Relaxed structures: Fd-3m ZnAl2O4(111) on C2/c Nb2O5(100)

2 cells of ZnAl2O4(111) on 2 of Nb2O5(100), with [1-10] along [001]; the film is strained by −1.4% and −2.7% in the plane and +1.2% along its normal. The learned potential PET-MAD placed the film on the substrate, for up to three pairs of terminations. DFT then relaxed up to 6 Å on each side of the interface, with the rest of the substrate held and the rest of the film rigid, and the same atoms of each slab alone.

The interface (32 Al, 24 Nb, 124 O and 16 Zn atoms), relaxed in r2SCAN+rVV10:
196
Lattice="0 5.5447 0 -9.7361 0 0 0 0 50.4" pbc="T T F"
O -5.008 2.349 6.593
O -0.14 2.349 6.593
O -9.595 5.122 6.597
O -4.726 5.122 6.597
Nb -5.954 0.767 7.395
Nb -1.086 0.767 7.395
O -7.405 2.125 7.379
O -2.537 2.125 7.379
Nb -8.659 3.539 7.394
Nb -3.791 3.539 7.394
O -7.199 4.896 7.376
O -2.331 4.896 7.376
O -5.383 0.87 9.186
O -0.515 0.87 9.186
O -9.223 3.641 9.186
O -4.355 3.641 9.186
O -7.583 0.005 10.522
O -2.716 0.005 10.522
O -7.022 2.777 10.522
O -2.154 2.777 10.522
Nb -6.051 1.32 10.923
Nb -1.183 1.32 10.923
Nb -8.552 4.093 10.923
Nb -3.684 4.093 10.923
O -9.384 2.2 11.729
O -4.516 2.2 11.729
O -5.22 4.972 11.729
O -0.352 4.972 11.729
O -6.95 1.142 12.821
O -2.082 1.142 12.821
O -7.654 3.915 12.821
O -2.786 3.915 12.821
Nb -8.477 2.033 13.636
Nb -3.609 2.033 13.636
Nb -6.127 4.805 13.636
Nb -1.259 4.805 13.636
O -9.46 0.571 14.018
O -4.592 0.571 14.018
O -5.144 3.344 14.018
O -0.276 3.344 14.018
O -7.788 2.5 15.358
O -2.92 2.5 15.358
O -6.816 5.272 15.358
O -1.948 5.272 15.358
O -5.144 1.657 16.697
O -0.276 1.657 16.697
O -9.46 4.429 16.697
O -4.592 4.429 16.697
Nb -6.127 0.195 17.079
Nb -1.259 0.195 17.079
Nb -8.477 2.967 17.079
Nb -3.609 2.967 17.079
O -7.654 1.086 17.895
O -2.786 1.086 17.895
O -6.95 3.858 17.895
O -2.082 3.858 17.895
O -5.202 0.035 18.998
O -9.387 2.796 18.99
O -4.545 2.805 18.988
O -0.387 5.532 18.973
Nb -3.673 0.932 19.742
Nb -6.155 3.697 19.762
Nb -1.151 3.72 19.811
Nb -8.625 0.944 19.932
O -2.204 2.296 20.199
O -2.694 5.041 20.222
O -7.012 2.205 20.255
O -7.552 4.956 20.303
O -9.375 1.316 21.438
O -5.316 4.138 21.531
O -4.311 1.337 21.572
O -0.429 4.111 21.554
Nb -5.763 4.554 23.245
Nb -3.739 1.556 23.32
Nb -0.325 4.126 23.43
O -6.645 0.688 23.61
O -2.008 1.508 23.653
O -4.381 3.155 24.047
O -6.954 3.415 24.006
O -1.994 4.268 24.036
O -9.316 2.541 24.059
O -9.066 5.507 24.111
O -4.268 5.507 24.195
Nb -8.007 1.431 24.821
Al -3.333 4.205 25.264
Zn -1.638 1.377 25.663
Zn -6.552 4.084 25.964
O -7.457 0.118 26.357
O -9.616 1.327 26.363
O -7.483 2.544 26.428
O -2.624 2.887 26.372
O -2.595 5.423 26.434
O -4.77 4.157 26.465
O -4.978 1.37 26.603
O -0.096 4.093 26.55
Al -9.068 2.72 27.519
Al -4.147 2.718 27.537
Al -1.682 4.125 27.507
Al -9.043 5.471 27.479
Al -4.137 0.017 27.552
Al -6.54 1.329 27.574
O -8.201 1.317 28.461
O -3.31 4.126 28.479
O -8.372 4.101 28.623
O -0.803 5.362 28.645
O -5.682 0.093 28.678
O -3.509 1.365 28.687
O -5.692 2.602 28.674
O -0.821 2.86 28.65
Zn -1.722 1.332 29.368
Zn -6.612 4.12 29.38
Al -4.961 1.353 29.913
Al -0.094 4.117 29.89
Zn -8.204 1.345 30.414
Zn -3.332 4.119 30.419
O -4.242 0.108 31.137
O -6.417 1.341 31.135
O -4.235 2.584 31.139
O -9.11 2.88 31.137
O -1.548 4.114 31.135
O -9.103 5.356 31.139
O -1.721 1.342 31.286
O -6.589 4.114 31.286
Al -5.775 2.731 32.25
Al -0.909 2.731 32.249
Al -5.777 5.503 32.249
Al -0.907 5.503 32.25
Al -3.341 1.343 32.251
Al -8.21 4.115 32.251
O -4.961 1.346 33.214
O -0.093 4.118 33.214
O -2.446 0.102 33.363
O -0.268 1.348 33.365
O -2.441 2.58 33.364
O -7.314 2.874 33.363
O -5.136 4.121 33.365
O -7.309 5.353 33.364
Zn -8.219 1.341 34.062
Zn -3.351 4.114 34.062
Al -1.719 1.344 34.604
Al -6.587 4.116 34.604
Zn -4.956 1.347 35.147
Zn -0.088 4.119 35.147
O -0.997 0.108 35.845
O -3.171 1.341 35.843
O -0.99 2.584 35.847
O -5.865 2.88 35.845
O -8.039 4.114 35.843
O -5.858 5.356 35.847
O -8.212 1.342 35.994
O -3.344 4.114 35.994
Al -0.096 1.343 36.959
Al -7.4 2.731 36.958
Al -2.529 2.731 36.958
Al -4.964 4.115 36.959
Al -7.397 5.503 36.958
Al -2.532 5.503 36.958
O -1.716 1.346 37.923
O -6.584 4.118 37.923
O -8.936 0.102 38.071
O -6.758 1.348 38.073
O -8.932 2.58 38.073
O -4.068 2.874 38.071
O -1.89 4.121 38.073
O -4.064 5.353 38.073
Zn -4.978 1.341 38.817
Zn -0.101 4.113 38.829
Al -8.232 1.342 39.334
Al -3.324 4.115 39.309
Zn -6.624 4.114 39.831
Zn -1.671 1.342 39.873
O -7.472 0.096 40.534
O -9.642 1.341 40.538
O -7.473 2.587 40.535
O -2.655 2.856 40.523
O -4.835 4.114 40.544
O -2.655 5.372 40.524
O -0.134 4.113 40.717
O -4.985 1.343 40.81
Al -6.7 1.341 41.637
Al -4.111 2.782 41.644
Al -4.11 5.447 41.643
Al -9.08 2.723 41.777
Al -1.722 4.112 41.779
Al -9.08 5.504 41.778
O -8.191 1.341 42.634
O -3.387 4.114 42.625
O -0.888 2.836 42.709
O -8.411 4.113 42.717
O -0.887 5.385 42.712
O -5.687 0.072 42.895
O -3.499 1.341 42.89
O -5.686 2.61 42.902
Zn -6.729 4.114 43.179
Zn -1.639 1.339 43.298
Al -4.958 1.339 43.8

The strained slab of Fd-3m ZnAl2O4(111) alone (32 Al, 64 O and 16 Zn atoms), relaxed in r2SCAN+rVV10:
112
Lattice="0 5.5447 0 -9.7361 0 0 0 0 32" pbc="T T F"
Al -3.348 4.099 6.86
Zn -6.688 4.099 7.311
Zn -1.557 1.327 7.393
O -2.616 2.814 7.692
O -4.821 4.099 7.711
O -2.616 5.383 7.692
O -7.418 0.058 7.887
O -9.623 1.326 7.879
O -7.418 2.594 7.888
O -4.921 1.327 7.975
O -0.118 4.099 7.957
Al -8.972 2.713 8.839
Al -8.972 5.484 8.839
Al -6.583 1.326 8.852
Al -4.197 0 8.97
Al -4.197 2.653 8.97
Al -1.597 4.099 8.978
O -3.316 4.099 9.777
O -8.174 1.326 9.892
O -5.654 0.07 10.074
O -3.47 1.326 10.054
O -5.654 2.582 10.075
O -0.825 2.851 10.061
O -8.397 4.099 10.054
O -0.826 5.346 10.062
Zn -1.679 1.327 10.786
Zn -6.636 4.099 10.752
Al -4.979 1.326 11.312
Al -0.067 4.099 11.286
Zn -8.202 1.328 11.797
Zn -3.324 4.1 11.81
O -4.237 0.088 12.533
O -6.412 1.322 12.531
O -4.23 2.564 12.535
O -9.105 2.861 12.533
O -1.544 4.094 12.531
O -9.098 5.337 12.535
O -1.716 1.322 12.682
O -6.584 4.095 12.682
Al -3.337 1.323 13.647
Al -5.77 2.711 13.646
Al -0.904 2.711 13.646
Al -8.204 4.096 13.647
Al -5.772 5.483 13.646
Al -0.902 5.484 13.646
O -4.956 1.326 14.61
O -0.088 4.099 14.61
O -2.441 0.083 14.759
O -0.263 1.329 14.761
O -2.436 2.561 14.76
O -7.309 2.855 14.759
O -5.131 4.101 14.761
O -7.304 5.333 14.76
Zn -8.214 1.322 15.458
Zn -3.346 4.094 15.458
Al -1.714 1.325 16
Al -6.582 4.097 16
Zn -4.951 1.327 16.543
Zn -0.083 4.099 16.543
O -0.992 0.088 17.241
O -3.166 1.322 17.239
O -0.985 2.564 17.243
O -5.86 2.861 17.241
O -8.034 4.094 17.239
O -5.853 5.337 17.243
O -8.207 1.322 17.39
O -3.339 4.095 17.39
Al -0.091 1.323 18.355
Al -7.395 2.711 18.354
Al -2.524 2.711 18.355
Al -4.959 4.096 18.355
Al -7.392 5.484 18.355
Al -2.527 5.483 18.354
O -1.711 1.326 19.319
O -6.579 4.099 19.319
O -8.931 0.083 19.467
O -6.753 1.329 19.469
O -8.927 2.561 19.469
O -4.063 2.855 19.467
O -1.885 4.101 19.469
O -4.059 5.333 19.469
Zn -4.973 1.321 20.213
Zn -0.096 4.094 20.225
Al -8.227 1.322 20.73
Al -3.318 4.095 20.705
Zn -6.619 4.095 21.227
Zn -1.666 1.323 21.269
O -7.467 0.076 21.93
O -9.637 1.321 21.934
O -7.468 2.568 21.931
O -2.65 2.837 21.919
O -4.83 4.095 21.941
O -2.65 5.353 21.92
O -0.129 4.093 22.113
O -4.98 1.323 22.206
Al -6.695 1.322 23.033
Al -4.106 2.763 23.04
Al -4.105 5.428 23.039
Al -9.075 2.703 23.173
Al -1.717 4.093 23.175
Al -9.075 5.484 23.174
O -8.186 1.322 24.03
O -3.382 4.095 24.021
O -0.883 2.817 24.105
O -8.405 4.093 24.113
O -0.882 5.366 24.108
O -5.682 0.052 24.291
O -3.494 1.321 24.286
O -5.681 2.591 24.298
Zn -6.724 4.095 24.575
Zn -1.634 1.319 24.694
Al -4.953 1.319 25.197
